Relaxed structures from a DFT study of the intrinsic stacking fault on (111) in a random zinc-blende Cd0.75Mg0.25Te alloy

They can include metastable forms and reference structures, such as a clean host or a free molecule. Learned potentials proposed many of the starting structures, and made any amorphous part.

The alloy (54 Cd, 18 Mg and 72 Te atoms), relaxed in r2SCAN:
144
Lattice="13.8612 -8.0028 0 0 16.0056 0 -2.3102 1.3338 22.6493" pbc="T T T"
Cd 6.936 -1.348 0.482
Mg 11.558 -1.331 0.49
Cd -0.011 2.672 0.494
Cd 4.629 2.672 0.485
Cd 9.248 2.666 0.49
Cd 2.307 6.688 0.481
Cd 6.935 6.675 0.478
Cd 11.546 6.665 0.497
Mg 0.01 10.672 0.489
Mg 4.625 10.679 0.488
Cd 9.234 10.671 0.487
Cd 2.308 14.652 0.494
Te 9.268 -5.318 3.33
Te 11.559 -1.365 3.296
Te 6.934 -1.342 3.323
Te -0.03 2.679 3.338
Te 4.622 2.664 3.324
Te 9.27 2.677 3.334
Te 11.542 6.64 3.338
Te 2.314 6.677 3.324
Te 6.936 6.677 3.319
Te -0.001 10.704 3.299
Te 4.597 10.695 3.295
Te 2.299 14.637 3.338
Mg 11.563 3.993 4.247
Cd -0.009 8.021 4.249
Mg 2.303 11.988 4.248
Mg 11.552 -3.99 4.269
Cd 4.613 -0.012 4.264
Cd 9.256 -0.006 4.261
Cd 2.305 4.001 4.266
Cd 6.938 4.002 4.268
Cd 4.625 8.024 4.266
Cd 9.244 8.014 4.283
Cd 6.927 11.989 4.279
Cd -0.007 16.004 4.268
Te 11.544 4.004 7.049
Te 2.306 12 7.05
Te 11.521 -4.015 7.073
Te -0.037 0.02 7.108
Te 4.617 -0.012 7.1
Te 9.245 -0.043 7.101
Te 2.313 4.006 7.103
Te 6.934 4.004 7.104
Te 0.002 8.004 7.088
Te 4.656 8.027 7.104
Te 9.239 8.047 7.126
Te 6.958 11.98 7.121
Mg 11.543 -6.65 8.026
Mg 9.246 -2.684 8.023
Cd 2.303 1.328 8.041
Cd 6.939 1.325 8.032
Cd 11.545 1.341 8.028
Cd -0.021 5.326 8.032
Cd 9.251 5.354 8.037
Cd 2.318 9.34 8.043
Cd -0.004 13.336 8.022
Cd 4.621 13.316 8.038
Cd 4.623 5.35 8.055
Mg 6.936 9.341 8.054
Te 11.548 -6.66 10.827
Te 9.242 -2.679 10.824
Te 2.314 1.327 10.877
Te 6.931 1.328 10.869
Te 11.555 1.339 10.865
Te 0.031 5.349 10.873
Te 4.623 5.371 10.898
Te 9.211 5.361 10.877
Te 2.343 9.317 10.885
Te 6.895 9.315 10.856
Te -0.007 13.335 10.86
Te 4.613 13.288 10.879
Cd 6.928 -1.353 11.798
Cd 11.549 -1.343 11.795
Cd -0.007 2.67 11.814
Cd 4.623 2.681 11.811
Cd 9.241 2.68 11.806
Mg 2.315 6.671 11.801
Mg 6.924 6.681 11.81
Cd 11.545 6.681 11.813
Mg 4.626 10.65 11.812
Cd 0.019 10.663 11.811
Cd 9.222 10.658 11.8
Cd 2.314 14.659 11.823
Te 6.927 -1.345 14.636
Te 11.553 -1.339 14.632
Te 4.623 2.663 14.649
Te 9.246 2.679 14.643
Te 2.314 6.669 14.604
Te 6.959 6.692 14.611
Te 9.227 10.634 14.64
Te 4.586 10.681 14.613
Te -0.002 2.631 14.653
Te 11.549 6.714 14.656
Te 0.031 10.693 14.651
Te 2.277 14.651 14.666
Cd 11.541 -4.014 15.572
Cd 4.608 -0.014 15.588
Cd 9.24 0.002 15.576
Cd 2.302 4.005 15.582
Cd 6.931 4.022 15.586
Cd 11.563 4.023 15.571
Cd 0.006 8.009 15.578
Cd 4.626 8.005 15.579
Mg 9.238 7.995 15.58
Mg 2.319 12.006 15.583
Cd 6.917 11.987 15.588
Mg 0 15.996 15.578
Te 11.546 -4.001 18.41
Te 4.623 -0.039 18.429
Te 9.24 0.002 18.41
Te 2.341 4.018 18.421
Te 6.902 4.02 18.426
Te 11.554 4.01 18.411
Te 0.009 8.014 18.416
Te 4.654 7.987 18.423
Te 9.206 8.021 18.38
Te 2.348 12.022 18.381
Te 6.896 11.981 18.433
Te -0.002 16.003 18.379
Cd 2.31 1.332 19.348
Mg 6.931 9.335 19.349
Cd 11.54 9.324 19.349
Cd 9.222 -2.676 19.355
Cd 6.925 1.34 19.362
Cd 11.552 1.34 19.376
Cd 0.005 5.334 19.355
Mg 4.62 5.347 19.356
Cd 9.235 5.35 19.355
Cd 2.334 9.349 19.351
Cd 0.02 13.335 19.361
Mg 4.623 13.328 19.365
Te 9.234 -2.634 22.198
Te 2.307 1.328 22.19
Te 6.957 1.316 22.207
Te 11.521 1.357 22.222
Te -0.003 5.343 22.196
Te 4.63 5.337 22.16
Te 9.274 5.321 22.198
Te 6.939 9.34 22.153
Te 11.551 9.334 22.191
Te 2.313 9.375 22.197
Te 0.005 13.299 22.206
Te 4.593 13.316 22.168

The alloy (54 Cd, 18 Mg and 72 Te atoms), relaxed in r2SCAN:
144
Lattice="13.8612 -8.0028 0 0 16.0056 0 0 -2.6676 22.6495" pbc="T T T"
Cd 9.238 -5.351 0.479
Cd 2.3 -1.325 0.495
Cd 6.93 -1.338 0.482
Cd 11.562 -1.342 0.494
Mg 0.006 2.668 0.487
Cd 4.621 2.69 0.48
Cd 9.23 2.683 0.484
Mg 2.322 6.67 0.491
Mg 6.934 6.673 0.484
Cd 11.547 6.683 0.491
Cd 0.004 10.665 0.496
Cd 4.627 10.654 0.492
Te 9.243 -5.342 3.32
Te 2.279 -1.321 3.338
Te 6.93 -1.34 3.322
Te 11.582 -1.326 3.338
Te 0.008 2.635 3.293
Te 13.854 2.638 3.339
Te 4.625 2.676 3.322
Te 9.243 2.677 3.325
Te 2.311 6.702 3.301
Te 6.908 6.693 3.291
Te 11.578 6.691 3.334
Te 4.612 10.637 3.335
Cd 2.301 4.019 4.247
Mg 0.014 7.995 4.249
Mg 4.615 7.987 4.246
Cd 6.923 -4.014 4.266
Cd 11.566 -4.009 4.261
Mg 0.001 0.012 4.272
Cd 4.616 -0.001 4.265
Cd 9.247 -0.001 4.265
Cd 6.933 4.024 4.269
Cd 11.556 4.014 4.281
Cd 9.235 7.99 4.278
Cd 2.306 12.003 4.267
Te 4.617 7.999 7.048
Te 13.831 -8.017 7.075
Te 6.928 -4.014 7.102
Te 11.556 -4.046 7.101
Te 4.623 0.004 7.102
Te 9.245 0.001 7.102
Te 13.855 0.002 7.05
Te 2.312 4.002 7.087
Te 6.965 4.026 7.107
Te 11.549 4.044 7.125
Te 9.268 7.978 7.12
Te 2.275 12.024 7.108
Mg 11.555 -6.687 8.023
Cd 4.614 -2.674 8.041
Cd 9.25 -2.677 8.034
Cd 13.855 -2.661 8.028
Cd 2.29 1.325 8.031
Cd 11.561 1.351 8.036
Cd 4.626 5.34 8.044
Mg 13.854 5.353 8.026
Cd 2.308 9.335 8.023
Cd 6.931 9.314 8.039
Cd 6.934 1.347 8.053
Mg 9.247 5.339 8.053
Te 11.55 -6.679 10.824
Te 13.857 5.346 10.827
Te 4.623 -2.674 10.878
Te 9.24 -2.672 10.871
Te 2.34 1.349 10.872
Te 6.934 1.371 10.896
Te 11.52 1.36 10.877
Te 0.003 5.343 10.865
Te 4.651 5.318 10.886
Te 9.204 5.316 10.856
Te 2.302 9.336 10.86
Te 6.923 9.289 10.88
Cd 9.237 -5.352 11.801
Cd 13.857 -5.342 11.793
Cd 2.303 -1.329 11.813
Cd 6.931 -1.319 11.812
Cd 11.551 -1.32 11.81
Mg 4.625 2.671 11.797
Mg 9.234 2.681 11.807
Cd 13.853 2.68 11.813
Cd 2.327 6.664 11.813
Mg 6.935 6.65 11.813
Cd 11.532 6.659 11.8
Cd 4.623 10.658 11.826
Te 9.238 -5.349 14.639
Te 11.555 -1.326 14.647
Te 0.002 2.662 14.63
Te 4.629 2.664 14.598
Te 9.272 2.69 14.608
Te 11.54 6.632 14.64
Te 6.898 6.68 14.614
Te 2.312 -1.371 14.651
Te 6.931 -1.339 14.65
Te 13.859 2.71 14.657
Te 2.341 6.69 14.653
Te 4.587 10.643 14.668
Cd 13.855 -8.015 15.568
Cd 6.917 -4.017 15.586
Cd 11.551 -4.004 15.582
Cd 4.612 0.005 15.589
Cd 9.239 0.02 15.585
Cd 2.321 4.002 15.568
Cd 6.939 4.002 15.574
Mg 11.55 3.994 15.58
Cd 0.011 8.022 15.573
Mg 4.631 7.998 15.59
Cd 9.23 7.982 15.591
Mg 2.311 11.994 15.574
Te 6.93 -4.04 18.426
Te 11.55 -4.004 18.418
Te -0.001 0.006 18.406
Te 4.647 0.023 18.429
Te 9.207 0.022 18.424
Te 2.325 4.005 18.405
Te 6.966 3.986 18.416
Te 11.516 4.025 18.38
Te 0 8.012 18.413
Te 4.656 8.011 18.391
Te 9.208 7.977 18.436
Te 2.308 12.007 18.374
Cd 4.619 -2.665 19.347
Cd 11.543 1.352 19.349
Cd 13.852 5.327 19.344
Cd 11.534 -6.681 19.363
Cd 9.233 -2.66 19.352
Cd 2.312 1.336 19.376
Mg 6.928 1.349 19.363
Cd 0.007 5.337 19.361
Cd 4.645 5.338 19.359
Mg 9.239 5.332 19.357
Cd 2.328 9.338 19.351
Mg 6.932 9.325 19.359
Te 11.574 -6.691 22.208
Te 4.616 -2.657 22.19
Te 9.25 -2.664 22.196
Te 11.558 1.341 22.191
Te 2.278 1.357 22.222
Te 6.927 1.375 22.167
Te 0.035 5.318 22.203
Te 4.625 5.299 22.207
Te 9.212 5.313 22.163
Te 13.856 5.368 22.186
Te 2.318 9.339 22.193
Te 6.93 9.329 22.16

The alloy (54 Cd, 18 Mg and 72 Te atoms), relaxed in r2SCAN:
144
Lattice="13.8612 -8.0028 0 0 16.0056 0 2.3102 1.3338 22.6497" pbc="T T T"
Cd 13.861 -5.329 0.492
Cd 6.928 -1.358 0.49
Cd 11.556 -1.343 0.488
Cd 4.618 2.679 0.494
Cd 9.235 2.675 0.483
Cd 13.878 2.664 0.49
Mg 2.322 6.674 0.488
Cd 6.932 6.685 0.472
Cd 11.542 6.682 0.485
Mg 4.637 10.672 0.488
Mg 9.227 10.668 0.486
Cd 2.31 14.663 0.498
Te 13.891 -5.317 3.336
Te 6.921 -1.371 3.334
Te 11.556 -1.339 3.33
Te 4.593 2.681 3.336
Te 9.24 2.665 3.322
Te 13.893 2.677 3.335
Te 2.32 6.638 3.294
Te 6.935 6.677 3.314
Te 11.553 6.68 3.325
Te 4.621 10.704 3.298
Te 9.215 10.693 3.293
Te 2.303 14.641 3.34
Cd 4.614 8.021 4.246
Mg 2.324 11.995 4.25
Mg 6.924 11.987 4.249
Cd 11.547 -4.016 4.276
Cd 4.616 -0.001 4.265
Cd 9.231 -0.01 4.263
Cd 13.88 -0.005 4.263
Mg 2.314 4.014 4.27
Cd 6.926 4.003 4.267
Cd 11.558 4.001 4.265
Cd 9.241 8.024 4.268
Cd 13.866 8.013 4.284
Te 11.579 -4.026 7.119
Te 4.585 0.021 7.106
Te 9.238 -0.011 7.1
Te 13.868 -0.043 7.103
Te 2.282 3.988 7.074
Te 6.934 4.008 7.103
Te 11.556 4.003 7.102
Te 4.624 8.005 7.085
Te 9.276 8.027 7.106
Te 13.86 8.045 7.127
Te 2.304 12.007 7.051
Te 6.927 12.001 7.05
Cd 9.243 -2.689 8.038
Mg 13.866 -2.685 8.022
Cd 6.924 1.329 8.04
Cd 11.561 1.325 8.032
Mg 2.304 1.352 8.026
Cd 4.6 5.328 8.033
Cd 13.872 5.352 8.039
Cd 2.306 9.344 8.029
Cd 6.937 9.341 8.044
Cd 4.618 13.338 8.022
Cd 9.246 5.35 8.054
Mg 11.557 9.34 8.053
Te 13.86 -2.68 10.823
Te 2.305 1.342 10.826
Te 9.232 -2.717 10.878
Te 6.931 1.327 10.877
Te 11.549 1.328 10.869
Te 4.649 5.35 10.873
Te 9.243 5.37 10.897
Te 13.829 5.36 10.879
Te 2.313 9.343 10.866
Te 6.96 9.317 10.886
Te 11.513 9.315 10.856
Te 4.611 13.337 10.86
Cd 13.841 -5.347 11.8
Cd 11.546 -1.352 11.799
Cd 6.932 -1.347 11.822
Cd 4.611 2.671 11.813
Cd 9.241 2.68 11.811
Cd 13.86 2.679 11.81
Cd 2.305 6.66 11.795
Mg 6.935 6.671 11.799
Mg 11.543 6.681 11.811
Mg 9.244 10.649 11.81
Cd 4.637 10.665 11.812
Cd 2.301 14.683 11.815
Te 13.851 -5.37 14.639
Te 11.55 -1.344 14.637
Te 9.244 2.661 14.649
Te 13.868 2.677 14.647
Te 2.314 6.665 14.632
Te 6.941 6.667 14.601
Te 11.58 6.694 14.612
Te 9.208 10.68 14.611
Te 6.898 -1.357 14.665
Te 4.62 2.633 14.651
Te 4.653 10.695 14.652
Te 2.309 14.716 14.659
Cd 11.539 -4.019 15.584
Mg 4.622 -0.008 15.574
Cd 9.228 -0.017 15.588
Cd 13.862 -0.001 15.584
Cd 2.302 3.991 15.573
Cd 6.924 4.004 15.582
Cd 11.552 4.022 15.584
Cd 4.632 8.008 15.566
Cd 9.248 8.007 15.584
Mg 13.859 7.997 15.581
Cd 2.324 12.026 15.576
Mg 6.944 12.004 15.585
Te 11.512 -4.025 18.427
Te 4.619 0.001 18.374
Te 9.238 -0.044 18.429
Te 13.859 -0.003 18.42
Te 2.305 4.005 18.412
Te 6.959 4.017 18.421
Te 11.519 4.021 18.422
Te 4.635 8.01 18.403
Te 9.272 7.99 18.429
Te 13.824 8.025 18.381
Te 2.312 12.012 18.417
Te 6.971 12.018 18.384
Cd 2.301 1.323 19.343
Mg 9.243 -2.68 19.373
Cd 13.838 -2.681 19.362
Cd 6.929 1.333 19.352
Cd 11.54 1.339 19.352
Cd 4.625 5.336 19.357
Mg 9.236 5.348 19.355
Cd 13.853 5.351 19.35
Cd 2.317 9.337 19.366
Cd 6.95 9.348 19.363
Mg 11.549 9.338 19.356
Cd 4.642 13.338 19.351
Te 9.241 -2.708 22.177
Te 13.828 -2.691 22.207
Te 2.316 1.335 22.185
Te 6.931 1.336 22.196
Te 11.548 1.329 22.195
Te 9.237 5.347 22.158
Te 13.871 5.338 22.193
Te 4.617 5.371 22.199
Te 2.338 9.317 22.209
Te 6.903 9.362 22.212
Te 11.55 9.373 22.161
Te 4.66 13.321 22.193

The alloy (54 Cd, 18 Mg and 72 Te atoms), relaxed in r2SCAN:
144
Lattice="13.8612 -8.0028 0 0 16.0056 0 0 -2.6676 22.6493" pbc="T T T"
Cd 11.54 -6.673 0.475
Cd 4.629 -2.685 0.471
Cd 9.236 -2.68 0.471
Mg 13.859 -2.658 0.492
Cd 2.302 1.34 0.484
Cd 6.926 1.348 0.471
Cd 11.568 1.331 0.487
Cd 4.618 5.356 0.476
Cd 9.231 5.352 0.464
Mg 2.315 9.328 0.493
Mg 6.936 9.335 0.485
Cd 0.008 13.333 0.48
Te 11.574 -6.689 3.32
Te 4.619 -2.673 3.312
Te 9.24 -2.674 3.314
Te 13.858 -2.631 3.294
Te 2.278 1.326 3.329
Te 6.929 1.342 3.312
Te 11.585 1.328 3.333
Te 9.244 5.336 3.304
Te 4.619 5.37 3.321
Te 2.312 9.305 3.301
Te 6.911 9.31 3.289
Te 0.004 13.37 3.323
Mg 0.014 8.006 4.249
Mg 4.617 8.015 4.246
Cd 6.93 -4.024 4.256
Cd 11.563 -4.006 4.256
Mg -0.001 0.001 4.272
Cd 4.614 0.005 4.261
Cd 9.246 0.005 4.259
Cd 2.304 4.012 4.25
Cd 6.925 4.012 4.268
Cd 11.559 4.006 4.273
Cd 9.238 8.005 4.275
Cd 2.304 11.986 4.255
Te 13.835 -8.018 7.078
Te 6.93 -4.017 7.096
Te 11.557 -4.039 7.1
Te 4.623 0.001 7.102
Te 9.243 0.002 7.1
Te 13.855 0.004 7.053
Te 2.315 4.001 7.094
Te 6.962 4.021 7.109
Te 11.547 4.041 7.12
Te 4.618 8.003 7.053
Te 9.267 7.985 7.119
Te 2.276 12.017 7.099
Mg 11.558 -6.682 8.016
Cd 4.614 -2.68 8.035
Cd 9.249 -2.676 8.033
Cd 13.858 -2.66 8.03
Cd 2.293 1.323 8.037
Cd 11.558 1.351 8.038
Cd 4.628 5.341 8.046
Mg 9.245 5.341 8.042
Mg 13.855 5.347 8.016
Cd 2.308 9.334 8.029
Cd 6.932 9.317 8.045
Cd 6.932 1.344 8.058
Te 11.552 -6.68 10.819
Te 9.205 5.315 10.847
Te 13.857 5.342 10.819
Te 4.622 -2.677 10.871
Te 9.239 -2.673 10.869
Te 2.34 1.346 10.877
Te 6.932 1.368 10.899
Te 11.519 1.359 10.878
Te 0.004 5.342 10.866
Te 4.652 5.317 10.888
Te 2.302 9.334 10.865
Te 6.925 9.288 10.883
Cd 9.241 -5.354 11.8
Cd 13.857 -5.344 11.796
Cd 2.301 -1.335 11.81
Cd 6.93 -1.323 11.81
Cd 11.55 -1.322 11.808
Mg 4.625 2.67 11.801
Mg 9.232 2.682 11.805
Cd 13.852 2.68 11.814
Mg 6.938 6.648 11.812
Cd 2.328 6.662 11.816
Cd 11.533 6.657 11.793
Cd 4.624 10.658 11.824
Te 9.241 -5.345 14.639
Te 2.309 -1.371 14.648
Te 6.931 -1.339 14.648
Te 11.556 -1.323 14.645
Te 0.004 2.665 14.632
Te 4.628 2.667 14.602
Te 9.268 2.694 14.606
Te 11.541 6.634 14.634
Te 6.9 6.682 14.613
Te 13.858 2.712 14.657
Te 2.342 6.692 14.655
Te 4.589 10.648 14.666
Cd 13.854 -8.014 15.567
Cd 6.919 -4.016 15.589
Cd 11.553 -3.999 15.584
Cd 4.61 0.004 15.582
Cd 9.239 0.023 15.58
Cd 2.321 4.006 15.576
Cd 6.938 4.007 15.58
Mg 11.547 3.996 15.576
Cd 0.011 8.024 15.575
Mg 4.633 8.004 15.585
Cd 9.233 7.986 15.588
Mg 2.311 11.994 15.573
Te 13.86 -8.001 18.406
Te 6.932 -4.041 18.429
Te 11.553 -4.001 18.419
Te 4.645 0.016 18.422
Te 9.206 0.021 18.418
Te 2.327 4.007 18.413
Te 6.963 3.989 18.423
Te 11.511 4.021 18.376
Te 0 8.008 18.414
Te 4.66 8.019 18.384
Te 9.211 7.98 18.432
Te 2.31 11.999 18.373
Cd 4.618 -2.67 19.344
Cd 9.235 -2.659 19.349
Mg 6.924 1.348 19.345
Cd 11.542 1.348 19.342
Mg 9.241 5.336 19.35
Cd 13.851 5.322 19.329
Cd 11.536 -6.68 19.358
Cd 2.314 1.333 19.365
Cd 0.009 5.336 19.37
Cd 4.645 5.348 19.357
Cd 2.329 9.332 19.352
Mg 6.936 9.326 19.36
Te 6.919 1.347 22.143
Te 11.583 -6.654 22.198
Te 4.613 -2.673 22.182
Te 9.246 -2.665 22.188
Te 11.549 1.336 22.18
Te 2.282 1.357 22.205
Te 0.038 5.32 22.211
Te 13.856 5.331 22.164
Te 4.625 5.381 22.201
Te 9.21 5.36 22.152
Te 2.312 9.295 22.192
Te 6.936 9.295 22.159

The alloy (54 Cd, 18 Mg and 72 Te atoms), relaxed in r2SCAN:
144
Lattice="13.8612 -8.0028 0 0 16.0056 0 2.3102 1.3338 22.6492" pbc="T T T"
Cd 9.234 -2.683 0.481
Mg 13.859 -2.662 0.49
Cd 2.302 1.343 0.483
Cd 6.924 1.342 0.473
Cd 11.565 1.325 0.476
Cd 4.611 5.35 0.478
Cd 13.872 5.329 0.485
Cd 9.228 5.351 0.466
Mg 2.314 9.329 0.483
Mg 6.934 9.336 0.481
Cd 11.537 9.334 0.464
Cd 4.628 13.318 0.49
Te 9.218 -2.694 3.326
Te 13.887 -2.685 3.294
Te 6.926 1.334 3.313
Te 11.555 1.329 3.318
Te 2.311 1.368 3.326
Te 4.589 5.329 3.324
Te 9.238 5.342 3.307
Te 13.896 5.33 3.329
Te 11.553 9.333 3.306
Te 2.31 9.371 3.288
Te 6.932 9.369 3.284
Te 4.624 13.306 3.337
Cd 4.623 8.016 4.244
Mg 2.318 12.002 4.249
Cd 11.559 -3.998 4.27
Cd 4.613 -0.01 4.261
Cd 9.238 -0.013 4.258
Cd 13.877 -0.007 4.257
Mg 2.304 4.008 4.268
Cd 6.922 4.01 4.262
Cd 11.559 4.01 4.257
Cd 9.23 8.012 4.265
Cd 13.868 8.007 4.276
Mg 6.926 11.997 4.253
Te 11.583 -4.019 7.116
Te 4.587 0.016 7.105
Te 9.241 -0.012 7.099
Te 13.869 -0.038 7.099
Te 2.285 3.988 7.075
Te 6.934 4.005 7.102
Te 11.552 4.006 7.099
Te 4.627 8.004 7.088
Te 9.27 8.024 7.105
Te 13.859 8.042 7.122
Te 2.302 12.009 7.054
Te 6.93 12.002 7.059
Cd 9.247 -2.687 8.041
Mg 13.871 -2.681 8.017
Mg 2.303 1.349 8.017
Cd 6.925 1.326 8.038
Cd 11.562 1.328 8.031
Cd 4.603 5.328 8.035
Cd 13.868 5.352 8.041
Cd 2.309 9.345 8.029
Mg 11.555 9.343 8.039
Cd 4.617 13.335 8.029
Cd 9.243 5.348 8.058
Cd 6.937 9.341 8.05
Te 13.864 -2.677 10.82
Te 2.306 1.342 10.82
Te 11.515 9.317 10.845
Te 9.237 -2.715 10.881
Te 6.934 1.327 10.874
Te 11.552 1.329 10.868
Te 4.651 5.35 10.875
Te 9.244 5.371 10.899
Te 13.83 5.362 10.88
Te 2.315 9.344 10.865
Te 6.963 9.319 10.891
Te 4.613 13.337 10.865
Cd 13.842 -5.346 11.792
Cd 11.552 -1.351 11.799
Cd 6.935 -1.346 11.823
Cd 4.612 2.669 11.809
Cd 9.243 2.68 11.81
Cd 13.862 2.681 11.809
Cd 2.307 6.661 11.796
Mg 6.936 6.671 11.802
Mg 11.543 6.685 11.807
Cd 4.638 10.665 11.816
Mg 9.249 10.651 11.811
Cd 2.302 14.686 11.814
Te 13.848 -5.372 14.633
Te 11.55 -1.345 14.637
Te 4.618 2.63 14.648
Te 9.241 2.661 14.647
Te 13.866 2.678 14.645
Te 2.313 6.664 14.633
Te 6.937 6.666 14.603
Te 11.578 6.694 14.608
Te 9.209 10.681 14.613
Te 6.898 -1.359 14.665
Te 4.651 10.693 14.655
Te 2.306 14.714 14.658
Cd 11.541 -4.019 15.587
Mg 4.621 -0.011 15.572
Cd 9.228 -0.016 15.586
Cd 13.862 0.001 15.582
Cd 2.301 3.988 15.567
Cd 6.921 4.002 15.583
Cd 11.549 4.023 15.582
Cd 4.631 8.007 15.575
Cd 9.246 8.006 15.58
Mg 13.857 7.996 15.577
Cd 2.32 12.024 15.577
Mg 6.942 12.003 15.585
Te 11.52 -4.022 18.432
Te 4.62 -0.002 18.371
Te 9.241 -0.038 18.426
Te 13.864 0.003 18.418
Te 2.306 4.003 18.405
Te 6.957 4.015 18.423
Te 11.518 4.023 18.422
Te 4.639 8.012 18.412
Te 9.274 7.99 18.424
Te 13.824 8.025 18.378
Te 2.311 12.011 18.417
Te 6.972 12.019 18.384
Cd 2.302 1.321 19.335
Cd 6.929 1.33 19.348
Cd 11.543 1.341 19.348
Mg 9.234 5.349 19.348
Cd 13.853 5.352 19.345
Mg 11.551 9.338 19.347
Cd 4.643 13.337 19.347
Mg 9.245 -2.676 19.358
Cd 13.845 -2.675 19.355
Cd 4.625 5.335 19.353
Cd 2.32 9.338 19.371
Cd 6.956 9.348 19.362
Te 9.226 5.344 22.147
Te 11.517 9.359 22.148
Te 9.243 -2.706 22.157
Te 13.89 -2.649 22.196
Te 2.306 1.327 22.172
Te 6.92 1.321 22.188
Te 11.551 1.329 22.187
Te 13.859 5.338 22.183
Te 4.589 5.357 22.191
Te 2.347 9.317 22.213
Te 6.935 9.377 22.208
Te 4.626 13.299 22.185

The alloy (54 Cd, 18 Mg and 72 Te atoms), relaxed in r2SCAN:
144
Lattice="13.8612 -8.0028 0 0 16.0056 0 -2.3102 1.3338 22.6491" pbc="T T T"
Cd 9.239 -2.682 0.479
Cd 2.304 1.339 0.474
Cd 6.928 1.342 0.474
Cd 11.566 1.329 0.483
Mg -0.004 5.343 0.492
Cd 4.618 5.353 0.466
Cd 9.233 5.353 0.478
Mg 2.316 9.33 0.482
Mg 6.936 9.337 0.472
Cd 11.537 9.337 0.476
Cd 0.01 13.326 0.492
Cd 4.632 13.318 0.483
Te 11.549 -6.638 3.32
Te 9.265 -2.688 3.323
Te 2.305 1.33 3.316
Te 6.932 1.333 3.314
Te 11.551 1.368 3.327
Te -0.034 5.327 3.296
Te 4.618 5.342 3.31
Te 9.269 5.334 3.321
Te 6.937 9.336 3.273
Te 2.311 9.367 3.287
Te 0.004 13.307 3.338
Te 4.602 13.311 3.327
Mg 11.555 4.011 4.25
Cd 0.006 8.007 4.25
Mg 11.557 -3.998 4.267
Cd 4.621 -0.012 4.26
Cd 9.248 -0.007 4.262
Cd 2.296 4.01 4.255
Cd 6.936 4.011 4.261
Cd 4.619 8.018 4.255
Cd 9.241 8.009 4.275
Mg 2.307 11.997 4.251
Cd 6.935 11.996 4.275
Cd -0.01 15.995 4.26
Te 11.527 -4.016 7.074
Te 4.619 -0.013 7.1
Te 9.244 -0.038 7.105
Te 2.312 4.006 7.096
Te 6.932 4.005 7.102
Te 11.541 4.007 7.055
Te 0.008 8 7.092
Te 4.652 8.025 7.097
Te 9.236 8.043 7.119
Te 2.308 12.002 7.057
Te 6.96 11.982 7.12
Te -0.036 16.021 7.104
Mg 11.543 -6.654 8.017
Mg 9.25 -2.683 8.016
Cd 2.302 1.327 8.035
Cd 6.938 1.328 8.036
Cd 11.55 1.341 8.027
Cd -0.017 5.324 8.038
Cd 9.246 5.354 8.042
Cd 2.32 9.341 8.048
Mg 6.933 9.34 8.042
Cd -0.004 13.336 8.028
Cd 4.624 13.317 8.042
Cd 4.621 5.35 8.053
Te 11.545 -6.661 10.82
Te 9.242 -2.678 10.819
Te 6.893 9.317 10.847
Te 2.311 1.327 10.872
Te 6.929 1.33 10.872
Te 11.556 1.34 10.864
Te 0.03 5.349 10.877
Te 4.621 5.372 10.895
Te 9.208 5.362 10.881
Te 2.342 9.318 10.889
Te -0.009 13.336 10.864
Te 4.615 13.29 10.882
Cd 6.931 -1.352 11.799
Cd 11.547 -1.342 11.796
Cd -0.01 2.668 11.81
Cd 4.619 2.682 11.809
Cd 9.242 2.68 11.808
Mg 2.314 6.672 11.802
Mg 6.92 6.684 11.806
Cd 11.542 6.682 11.815
Cd 0.018 10.664 11.815
Mg 4.628 10.651 11.812
Cd 9.221 10.659 11.793
Cd 2.313 14.661 11.823
Te 6.932 -1.345 14.638
Te 11.556 -1.339 14.633
Te 0.001 2.629 14.649
Te 4.621 2.662 14.647
Te 9.247 2.677 14.644
Te 2.319 6.666 14.604
Te 6.959 6.693 14.607
Te 9.23 10.634 14.634
Te 4.59 10.681 14.613
Te 11.55 6.711 14.658
Te 0.033 10.692 14.655
Te 2.279 14.648 14.665
Cd 11.544 -4.016 15.568
Cd 4.61 -0.016 15.585
Cd 9.244 0.001 15.582
Cd 2.301 4.003 15.585
Cd 6.93 4.022 15.58
Cd 11.564 4.02 15.576
Cd 0.011 8.007 15.575
Cd 4.628 8.006 15.58
Mg 9.238 7.996 15.576
Mg 2.324 12.004 15.584
Cd 6.922 11.986 15.587
Mg 0.002 15.995 15.574
Te 11.547 -4.002 18.407
Te 4.621 -0.038 18.425
Te 9.242 0.003 18.417
Te 2.335 4.019 18.425
Te 6.896 4.023 18.419
Te 11.55 4.007 18.416
Te 0.014 8.012 18.413
Te 4.652 7.991 18.424
Te 9.201 8.025 18.375
Te 2.35 12.022 18.384
Te 6.897 11.982 18.432
Te -0.003 16.006 18.374
Cd 2.308 1.331 19.344
Cd 6.923 1.342 19.348
Mg 4.615 5.35 19.348
Cd 9.231 5.352 19.341
Mg 6.93 9.337 19.35
Cd 11.538 9.322 19.341
Cd 0.019 13.338 19.347
Cd 9.223 -2.677 19.35
Cd 11.558 1.336 19.375
Cd 0.001 5.336 19.36
Cd 2.333 9.35 19.355
Mg 4.625 13.331 19.359
Te 4.615 5.345 22.148
Te 9.273 -2.651 22.189
Te 2.306 1.322 22.183
Te 6.935 1.33 22.188
Te 11.587 1.317 22.217
Te 9.238 5.338 22.178
Te -0.03 5.358 22.199
Te 11.543 9.326 22.179
Te 2.316 9.38 22.2
Te 6.902 9.357 22.151
Te 0.005 13.3 22.185
Te 4.628 13.302 22.159
